Relaxed surfaces of CaSiTeO6 (P-31c)

Miller indices refer to the conventional cell with roughly a = 4.9 Å, c = 10.2 Å. A slab's termination, or an adsorbate's site, needn't be the most stable one. Unless it was free, the lattice is the bulk crystal's, which may come from another functional.

A (10-12) slab (8 Ca, 48 O, 8 Si and 8 Te atoms), relaxed in r2SCAN:
72
Lattice="4.9223 0 0 0 13.247 0 0 0 27.0124" pbc="T T F"
O 3.859 0.184 7.614
O 1.526 6.822 7.606
O 0.43 9.429 7.567
O 2.952 2.6 7.674
Te 0.023 7.788 8.249
O 1.619 12.851 8.248
Si 2.539 1.198 8.318
O 3.903 6.16 8.252
Ca 4.69 3.766 8.467
Ca 2.4 10.609 8.59
O 3.232 8.367 8.907
O 0.96 1.777 8.955
Si 2.435 6.742 9.117
Te 0.003 0.123 9.154
O 1.852 5.08 9.44
O 4.342 11.567 9.623
O 3.339 1.029 9.842
O 0.981 7.617 9.855
O 1.514 10.606 10.742
O 4.097 3.958 10.769
O 3.12 6.633 10.767
O 0.665 13.117 10.953
Te 2.478 4.876 11.248
Si 0.038 11.492 11.304
O 1.491 3.272 11.644
O 4.115 9.913 11.584
Ca 2.439 1.085 11.962
Ca 4.887 7.694 11.996
O 0.891 5.538 12.116
O 3.497 12.178 12.102
Si 0.02 3.985 12.373
Te 2.501 10.561 12.403
O 4.303 2.359 12.776
O 3.485 4.897 12.893
O 1.865 8.82 12.917
O 0.899 11.508 12.88
O 1.562 1.268 14.132
O 0.596 3.956 14.095
O 3.898 7.879 14.119
O 3.08 10.417 14.236
Te 4.883 2.215 14.61
Si 2.441 8.791 14.639
O 3.886 0.598 14.911
O 1.571 7.238 14.896
Ca 2.496 5.082 15.017
Ca 0.022 11.691 15.051
O 3.268 2.863 15.428
O 0.971 9.505 15.369
Si 2.423 1.285 15.709
Te 4.906 7.9 15.764
O 1.796 12.906 16.059
O 4.264 6.144 16.246
O 3.286 8.819 16.243
O 0.948 2.17 16.27
O 1.48 5.159 17.157
O 4.045 11.747 17.17
O 3.042 1.209 17.389
O 0.609 7.696 17.573
Si 0.027 6.034 17.895
Te 2.459 12.653 17.859
O 4.151 4.409 18.106
O 1.501 10.999 18.057
Ca 0.061 2.167 18.422
Ca 2.693 9.01 18.545
Si 4.845 11.578 18.695
Te 2.438 4.988 18.763
O 3.481 6.616 18.76
O 0.842 13.172 18.765
O 4.432 10.176 19.338
O 2.031 3.347 19.446
O 0.935 5.954 19.406
O 3.524 12.592 19.399

A (0001) slab (8 Ca, 48 O, 8 Si and 8 Te atoms), relaxed in r2SCAN:
72
Lattice="4.9223 0 0 0 8.5257 0 0 0 35.2975" pbc="T T F"
Ca 0.03 8.524 7.968
O 1.551 6.01 8.937
O 4.053 1.643 9.033
O 1.435 2.625 8.998
O 4.325 4.153 9.017
O 3.9 6.946 8.978
O 1.938 8.481 8.959
Si 0.016 2.868 10.03
Te 0.009 5.64 9.994
Si 2.443 7.079 10.027
Te 2.45 1.465 10.09
O 3.311 5.898 11.033
O 0.97 6.98 11.042
O 0.834 1.624 11.106
O 3.471 2.718 11.099
O 0.654 4.182 11.08
O 3.065 8.44 11.054
Ca 2.472 4.292 12.579
Ca 4.912 8.499 12.585
O 1.848 0.082 14.082
O 3.933 1.554 14.082
O 1.616 2.628 14.081
O 4.31 4.344 14.083
O 1.46 5.828 14.084
O 4.06 6.877 14.084
Si 2.466 1.423 15.111
Te 0.005 2.841 15.109
Si 4.917 5.682 15.118
Te 2.455 7.106 15.121
O 3.075 0.082 16.147
O 1 1.561 16.144
O 3.321 2.62 16.144
O 0.613 4.345 16.146
O 3.45 5.819 16.149
O 0.845 6.888 16.149
Ca 2.462 4.253 17.647
Ca 4.922 0.009 17.65
O 1.616 5.901 19.148
O 3.933 6.969 19.148
O 4.063 1.643 19.153
O 1.461 2.702 19.153
O 4.308 4.181 19.15
O 1.848 8.444 19.151
Te 2.456 1.422 20.188
Si 4.918 2.84 20.186
Te 0.006 5.683 20.177
Si 2.466 7.106 20.179
O 0.845 1.635 21.216
O 3.45 2.709 21.216
O 0.613 4.181 21.216
O 3.323 5.911 21.214
O 1.001 6.96 21.213
O 3.074 8.444 21.214
Ca 2.472 4.29 22.712
Ca 4.911 8.497 22.719
O 1.807 0.081 24.218
O 3.913 1.545 24.198
O 1.628 2.638 24.192
O 4.319 4.349 24.243
O 1.492 5.809 24.255
O 4.072 6.89 24.264
Te 0.011 2.798 25.207
Si 2.445 1.394 25.267
Si 0.018 5.71 25.271
Te 2.452 7.148 25.304
O 3.059 0.11 26.281
O 1.026 1.638 26.299
O 3.331 2.62 26.264
O 0.523 4.308 26.339
O 3.483 5.843 26.319
O 0.91 6.778 26.361
Ca 2.431 4.265 27.33

A (11-24) slab (12 Ca, 72 O, 12 Si and 12 Te atoms), relaxed in r2SCAN:
108
Lattice="8.5257 0 0 0 14.1319 0 0 0 24.4059" pbc="T T F"
O 0.037 0.843 7.246
O 8.489 7.909 7.246
O 6.147 1.232 7.631
O 2.102 5.618 7.61
O 5.681 5.844 7.607
O 2.379 8.298 7.631
O 6.424 12.684 7.61
O 2.845 12.91 7.607
O 2.587 1.635 7.841
O 5.939 8.701 7.841
Ca 0.502 3.781 7.9
Ca 8.024 10.847 7.9
Si 1.266 6.942 7.986
Si 7.26 14.008 7.986
Te 1.601 0.015 8.052
Te 6.924 7.081 8.052
O 8.339 5.869 8.426
O 0.186 12.935 8.426
O 4.324 3.016 9.173
Ca 3.915 5.356 9.168
O 4.202 10.082 9.173
Ca 4.61 12.422 9.168
Te 5.819 1.825 9.406
O 7.192 3.187 9.442
Te 2.707 8.891 9.406
O 1.334 10.253 9.442
O 1.84 3.275 9.549
O 6.686 10.341 9.549
O 7.04 0.298 9.633
Si 2.973 1.897 9.581
O 1.485 7.364 9.633
Si 5.553 8.963 9.581
O 4.282 0.684 9.735
O 4.243 7.75 9.735
O 1.727 0.573 9.844
O 6.798 7.639 9.844
O 0.029 4.688 11.076
O 6.016 4.838 11.1
O 8.497 11.753 11.076
O 2.51 11.904 11.1
Si 7.231 3.502 11.249
Si 1.294 10.568 11.249
O 2.884 2.179 11.345
O 6.033 2.18 11.296
O 2.493 9.246 11.296
O 5.641 9.245 11.345
Ca 8.413 0 11.43
Te 1.54 3.563 11.449
O 2.773 5.031 11.377
Ca 0.113 7.066 11.43
Te 6.986 10.629 11.449
O 5.752 12.096 11.377
O 0.059 2.349 11.581
O 8.467 9.415 11.581
O 4.321 6.432 12.825
O 4.204 13.498 12.825
Ca 4.376 1.714 12.976
O 7.036 3.75 13.028
Te 5.803 5.217 12.957
Ca 4.15 8.78 12.976
O 1.489 10.816 13.028
Te 2.723 12.283 12.957
O 1.77 6.601 13.109
O 7.147 6.601 13.06
O 1.378 13.667 13.06
O 6.755 13.667 13.109
Si 2.968 5.278 13.157
Si 5.557 12.344 13.157
O 1.753 3.943 13.306
O 4.291 4.093 13.33
O 6.773 11.008 13.306
O 4.234 11.159 13.33
O 2.536 1.141 14.562
O 5.99 8.207 14.562
O 8.506 1.03 14.671
O 0.019 8.096 14.671
O 5.748 1.417 14.773
Si 7.236 6.883 14.824
O 2.777 8.483 14.773
Si 1.29 13.949 14.824
O 6.103 5.506 14.857
O 2.423 12.572 14.857
O 2.929 5.593 14.964
Te 1.556 6.956 14.999
O 5.597 12.659 14.964
Te 6.97 14.022 14.999
Ca 8.178 3.424 15.238
O 0.061 5.764 15.233
Ca 0.348 10.49 15.238
O 8.465 12.83 15.233
O 4.076 2.912 15.98
O 4.449 9.978 15.98
Te 2.661 1.699 16.354
Si 5.529 1.838 16.42
Te 5.864 8.765 16.354
Si 2.997 8.904 16.42
Ca 4.764 4.999 16.506
Ca 3.761 12.065 16.506
O 1.676 0.079 16.564
O 6.85 7.145 16.564
O 6.642 0.482 16.775
O 1.418 2.937 16.799
O 6.365 3.162 16.796
O 1.884 7.548 16.775
O 7.107 10.003 16.799
O 2.161 10.228 16.796
O 4.226 0.871 17.159
O 4.3 7.937 17.159

A (10-13) slab (8 Ca, 48 O, 8 Si and 8 Te atoms), relaxed in r2SCAN with the first 28 atoms held:
72
Lattice="4.9223 0 0 2.4612 16.32 0 0 0 25.2423" pbc="T T F"
Ca 2.461 12.788 10.609
O 0.614 2.089 10.705
Te 4.922 0.27 10.83
O 6.389 14.944 10.819
O 5.775 9.8 11.061
O 3.927 6.011 11.431
O 4.309 13.786 11.736
Si 4.922 15.477 11.713
O 3.314 0.739 11.775
Ca 2.461 2.958 11.934
O 1.609 5.178 12.092
O 3.075 8.45 12.131
Si 2.461 6.76 12.154
O 3.456 16.226 12.436
O 6.531 12.436 12.807
Te 4.922 5.646 13.037
O 5.917 7.293 13.049
O 4.309 3.827 13.162
Ca 4.922 9.448 13.258
O 5.536 15.069 13.353
O 3.927 11.603 13.467
Te 4.922 13.25 13.478
O 3.314 6.46 13.709
O 1.466 2.67 14.08
O 1.848 10.446 14.384
Si 2.461 12.136 14.361
O 3.314 13.718 14.424
Ca 2.461 15.938 14.582
O 5.708 13.993 7.322
O 4.052 2.764 7.522
O 2.935 5.356 7.897
O 4.268 10.564 7.866
Te 4.747 12.464 7.869
O 1.505 1.987 8.108
Ca 4.967 15.961 8.143
Te 2.537 3.63 8.292
O 3.333 13.387 8.56
O 1.448 9.336 8.784
O 4.366 0.764 9.037
Si 4.948 2.475 9.037
O 0.836 4.071 9.086
Ca 4.873 6.349 9.371
O 4.068 8.511 9.416
Si 4.948 10.089 9.469
O 5.6 11.843 9.453
O 3.492 3.211 9.849
O 4.082 15.8 10.158
Te 2.457 9.003 10.366
O 3.486 10.64 10.376
O 1.859 7.153 10.49
O 4.069 1.848 14.751
O 5.54 5.134 14.782
Si 4.952 3.415 14.853
O 5.898 12.853 15.062
O 4.025 9.142 15.313
O 1.842 0.436 15.569
Te 2.46 2.298 15.723
O 3.48 3.942 15.748
Ca 2.684 6.171 15.992
O 1.48 8.238 16.008
O 3.04 11.77 16.027
Te 2.437 9.917 16.155
O 0.892 3.122 16.37
O 6.287 15.238 16.462
Si 4.853 8.736 16.763
Ca 4.801 13.246 17.006
Si 5.09 16.175 16.977
O 4.435 7.216 17.137
O 5.748 10.236 17.136
O 3.02 1.451 17.38
O 3.497 9.483 17.655
O 4.167 15.201 17.834
